Relaxed structures: Pm-3m BaZrO3(110) on P42/mnm TiO2(110)

3 cells of BaZrO3(110) on 4 of TiO2(110), with [1-10] along [001]; the film is strained by +3.1% and −0.3% in the plane and −0.6% along its normal. The learned potential PET-MAD placed the film on the substrate, for up to three pairs of terminations. DFT then relaxed up to 6 Å on each side of the interface, with the rest of the substrate held and the rest of the film rigid, and the same atoms of each slab alone.

The interface (21 Ba, 159 O, 48 Ti and 21 Zr atoms), relaxed in r2SCAN+rVV10:
249
Lattice="5.9148 0 0 0 12.9754 0 0 0 53.76" pbc="T T F"
O 0.01 6.484 7.067
O 2.968 6.484 7.067
O 0.01 12.972 7.067
O 2.968 12.972 7.067
Ti 1.497 0.003 8.129
Ti 4.454 0.003 8.129
Ti 1.497 6.491 8.129
Ti 4.454 6.491 8.129
O 1.484 2.026 8.195
O 4.441 2.026 8.195
O 1.485 4.46 8.201
O 4.442 4.46 8.201
O 1.484 8.514 8.195
O 4.441 8.514 8.195
O 1.485 10.948 8.201
O 4.442 10.948 8.201
Ti 0.004 3.245 8.523
Ti 2.961 3.245 8.523
Ti 0.004 9.732 8.523
Ti 2.961 9.732 8.523
O 0 0.003 9.606
O 2.958 0.003 9.606
O 0 6.491 9.606
O 2.958 6.491 9.606
O 0 3.242 10.32
O 2.957 3.242 10.32
O 0 9.73 10.32
O 2.957 9.73 10.32
Ti 0.012 -0.001 11.458
Ti 2.969 -0.001 11.458
Ti 0.012 6.487 11.458
Ti 2.969 6.487 11.458
O 1.478 1.298 11.567
O 4.436 1.298 11.567
O 1.478 5.187 11.566
O 4.435 5.187 11.566
O 1.478 7.786 11.567
O 4.436 7.786 11.567
O 1.478 11.675 11.566
O 4.435 11.675 11.566
Ti 1.478 3.243 11.678
Ti 4.436 3.243 11.678
Ti 1.478 9.731 11.678
Ti 4.436 9.731 11.678
O 0 3.244 12.854
O 2.957 3.244 12.854
O 0 9.732 12.854
O 2.957 9.732 12.854
O 0 0 13.558
O 2.957 0 13.558
O 0 6.488 13.558
O 2.957 6.488 13.558
Ti 1.479 0 14.828
Ti 4.436 0 14.828
O 1.479 1.974 14.828
O 4.436 1.974 14.828
Ti 0 3.244 14.828
Ti 2.957 3.244 14.828
O 1.479 4.514 14.828
O 4.436 4.514 14.828
Ti 1.479 6.488 14.828
Ti 4.436 6.488 14.828
O 1.479 8.462 14.828
O 4.436 8.462 14.828
Ti 0 9.732 14.828
Ti 2.957 9.732 14.828
O 1.479 11.001 14.828
O 4.436 11.001 14.828
O 0 0 16.098
O 2.957 0 16.098
O 0 6.488 16.098
O 2.957 6.488 16.098
O 0 3.244 16.802
O 2.957 3.244 16.802
O 0 9.732 16.802
O 2.957 9.732 16.802
Ti 0 0 18.072
Ti 2.957 0 18.072
O 1.479 1.27 18.072
O 4.436 1.27 18.072
Ti 1.479 3.244 18.072
Ti 4.436 3.244 18.072
O 1.479 5.218 18.072
O 4.436 5.218 18.072
Ti 0 6.488 18.072
Ti 2.957 6.488 18.072
O 1.479 7.758 18.072
O 4.436 7.758 18.072
Ti 1.479 9.732 18.072
Ti 4.436 9.732 18.072
O 1.479 11.705 18.072
O 4.436 11.705 18.072
O 0 3.244 19.342
O 2.957 3.244 19.342
O 0 9.732 19.342
O 2.957 9.732 19.342
O 0 0 20.046
O 2.957 0 20.046
O 0 6.488 20.046
O 2.957 6.488 20.046
Ti 4.416 6.51 21.212
Ti 4.416 12.951 21.212
O 1.478 1.977 21.343
O 1.477 4.51 21.341
O 4.43 8.444 21.293
O 1.48 8.452 21.321
Ti 0.014 9.73 21.343
Ti 2.964 9.732 21.336
O 1.479 11.011 21.319
O 4.431 11.019 21.291
O 4.438 1.982 21.352
Ti 2.937 3.243 21.385
Ti 5.887 3.244 21.353
O 4.438 4.505 21.351
Ti 1.354 6.488 21.371
Ti 1.353 12.973 21.372
O 2.962 6.407 22.549
O 2.962 0.078 22.55
O 5.909 6.493 22.597
O 5.909 12.97 22.598
O 3.001 9.736 23.234
O 5.865 9.734 23.24
O 0.05 3.246 23.379
O 2.92 3.245 23.412
Ti 2.971 0.061 24.316
Ti 2.971 6.429 24.314
O 1.563 7.734 24.51
Ti 1.495 9.731 24.508
O 1.564 11.731 24.517
Ti 1.341 3.248 24.677
O 4.32 7.74 24.675
Ti 4.433 9.734 24.664
O 4.32 11.727 24.686
O 4.435 1.218 24.784
Ti 4.321 3.244 24.808
O 4.435 5.273 24.784
O 1.511 1.226 24.905
O 1.51 5.266 24.906
Ti 0.003 6.628 24.866
Ti 0.005 12.838 24.871
O 0.049 9.732 25.714
O 2.901 9.727 25.778
O 5.853 3.245 25.954
O 3.026 3.248 26.077
O 0.103 7.063 26.603
O 0.108 12.412 26.61
Ba 1.846 1.176 27.777
Ba 1.849 5.346 27.78
Zr 4.676 7.562 28.14
Ba 1.599 9.751 28.057
Zr 4.675 11.929 28.145
O 4.532 1.089 28.173
Zr 4.776 3.256 28.211
O 4.527 5.433 28.175
O 4.588 9.753 28.163
O 0.859 3.263 28.376
O 2.915 7.611 29.209
O 2.909 11.89 29.206
O 3.077 3.258 29.39
O 0.038 7.683 29.554
O 0.032 11.815 29.564
O 5.381 3.258 30.148
Zr 1.459 3.261 30.693
O 1.578 1.072 30.84
O 1.578 5.45 30.836
O 1.657 9.748 30.933
Zr 1.625 7.543 30.95
Ba 4.59 9.747 30.999
Zr 1.625 11.956 30.951
Ba 4.452 1.183 31.057
Ba 4.453 5.336 31.056
O 0.142 3.261 32.404
O 3.099 3.261 32.404
O 0.142 7.586 32.404
O 3.099 7.586 32.404
O 0.142 11.911 32.404
O 3.099 11.911 32.404
Ba 1.621 1.098 33.878
O 4.578 1.098 33.878
Zr 4.578 3.261 33.878
Ba 1.621 5.423 33.878
O 4.578 5.423 33.878
Zr 4.578 7.586 33.878
Ba 1.621 9.748 33.878
O 4.578 9.748 33.878
Zr 4.578 11.911 33.878
O 0.142 3.261 35.353
O 3.099 3.261 35.353
O 0.142 7.586 35.353
O 3.099 7.586 35.353
O 0.142 11.911 35.353
O 3.099 11.911 35.353
O 1.621 1.098 36.827
Ba 4.578 1.098 36.827
Zr 1.621 3.261 36.827
O 1.621 5.423 36.827
Ba 4.578 5.423 36.827
Zr 1.621 7.586 36.827
O 1.621 9.748 36.827
Ba 4.578 9.748 36.827
Zr 1.621 11.911 36.827
O 0.142 3.261 38.302
O 3.099 3.261 38.302
O 0.142 7.586 38.302
O 3.099 7.586 38.302
O 0.142 11.911 38.302
O 3.099 11.911 38.302
Ba 1.621 1.098 39.776
O 4.578 1.098 39.776
Zr 4.578 3.261 39.776
Ba 1.621 5.423 39.776
O 4.578 5.423 39.776
Zr 4.578 7.586 39.776
Ba 1.621 9.748 39.776
O 4.578 9.748 39.776
Zr 4.578 11.911 39.776
O 0.142 3.261 41.251
O 3.099 3.261 41.251
O 0.142 7.586 41.251
O 3.099 7.586 41.251
O 0.142 11.911 41.251
O 3.099 11.911 41.251
O 1.612 1.099 42.737
Ba 4.588 1.101 42.68
Zr 1.648 3.265 42.743
O 1.612 5.425 42.737
Ba 4.588 5.426 42.68
Zr 1.648 7.59 42.743
O 1.612 9.75 42.737
Ba 4.588 9.751 42.68
Zr 1.648 11.915 42.743
O 5.814 3.26 43.958
O 5.814 7.585 43.958
O 5.814 11.911 43.958
O 2.871 3.261 44.395
O 2.871 7.586 44.395
O 2.871 11.911 44.395
Zr 4.768 3.265 45.608
Zr 4.768 7.59 45.608
Zr 4.768 11.915 45.608
Ba 1.62 1.103 45.734
O 4.451 1.099 45.676
Ba 1.62 5.428 45.734
O 4.451 5.424 45.676
O 4.451 9.749 45.676
Ba 1.62 9.753 45.734
O 0.437 3.261 46.693
O 0.437 7.586 46.693
O 0.437 11.911 46.693

The strained slab of Pm-3m BaZrO3(110) alone (21 Ba, 63 O and 21 Zr atoms), relaxed in r2SCAN+rVV10:
105
Lattice="5.9148 0 0 0 12.9754 0 0 0 33.6" pbc="T T F"
O 0.405 3.276 6.938
O 0.407 7.601 6.938
O 0.407 11.926 6.938
Ba 1.603 1.113 7.887
Ba 1.605 5.438 7.89
Ba 1.605 9.763 7.888
O 4.445 1.113 7.981
Zr 4.748 3.275 8.034
O 4.442 5.439 7.979
Zr 4.749 7.599 8.033
O 4.444 9.764 7.979
Zr 4.749 11.924 8.033
O 2.851 3.275 9.229
O 2.853 7.601 9.23
O 2.853 11.926 9.231
O 5.803 3.276 9.677
O 5.804 7.599 9.676
O 5.804 11.924 9.676
O 1.604 1.113 10.897
Zr 1.637 3.275 10.889
O 1.606 5.438 10.897
Zr 1.638 7.601 10.889
O 1.604 9.763 10.897
Zr 1.638 11.925 10.889
Ba 4.58 1.111 10.953
Ba 4.58 5.438 10.954
Ba 4.581 9.762 10.952
O 0.133 3.275 12.378
O 3.09 3.275 12.378
O 0.133 7.6 12.378
O 3.09 7.6 12.378
O 0.133 11.925 12.378
O 3.09 11.925 12.378
Ba 1.612 1.112 13.852
O 4.569 1.112 13.852
Zr 4.569 3.275 13.852
Ba 1.612 5.437 13.852
O 4.569 5.437 13.852
Zr 4.569 7.6 13.852
Ba 1.612 9.762 13.852
O 4.569 9.762 13.852
Zr 4.569 11.925 13.852
O 0.133 3.275 15.327
O 3.09 3.275 15.327
O 0.133 7.6 15.327
O 3.09 7.6 15.327
O 0.133 11.925 15.327
O 3.09 11.925 15.327
O 1.612 1.112 16.802
Ba 4.569 1.112 16.802
Zr 1.612 3.275 16.802
O 1.612 5.437 16.802
Ba 4.569 5.437 16.802
Zr 1.612 7.6 16.802
O 1.612 9.762 16.802
Ba 4.569 9.762 16.802
Zr 1.612 11.925 16.802
O 0.133 3.275 18.276
O 3.09 3.275 18.276
O 0.133 7.6 18.276
O 3.09 7.6 18.276
O 0.133 11.925 18.276
O 3.09 11.925 18.276
Ba 1.612 1.112 19.751
O 4.569 1.112 19.751
Zr 4.569 3.275 19.751
Ba 1.612 5.437 19.751
O 4.569 5.437 19.751
Zr 4.569 7.6 19.751
Ba 1.612 9.762 19.751
O 4.569 9.762 19.751
Zr 4.569 11.925 19.751
O 0.133 3.275 21.225
O 3.09 3.275 21.225
O 0.133 7.6 21.225
O 3.09 7.6 21.225
O 0.133 11.925 21.225
O 3.09 11.925 21.225
O 1.603 1.113 22.711
Ba 4.579 1.115 22.654
Zr 1.639 3.278 22.718
O 1.603 5.439 22.711
Ba 4.579 5.44 22.654
Zr 1.639 7.604 22.718
O 1.603 9.764 22.711
Ba 4.579 9.765 22.654
Zr 1.639 11.929 22.718
O 5.805 3.274 23.932
O 5.805 7.599 23.932
O 5.805 11.924 23.932
O 2.862 3.275 24.37
O 2.862 7.6 24.37
O 2.862 11.925 24.37
Zr 4.759 3.279 25.582
Zr 4.759 7.604 25.582
Zr 4.759 11.929 25.582
Ba 1.611 1.117 25.708
O 4.442 1.113 25.651
Ba 1.611 5.442 25.708
O 4.442 5.438 25.651
Ba 1.611 9.767 25.708
O 4.442 9.763 25.651
O 0.427 3.275 26.667
O 0.427 7.6 26.667
O 0.427 11.925 26.667
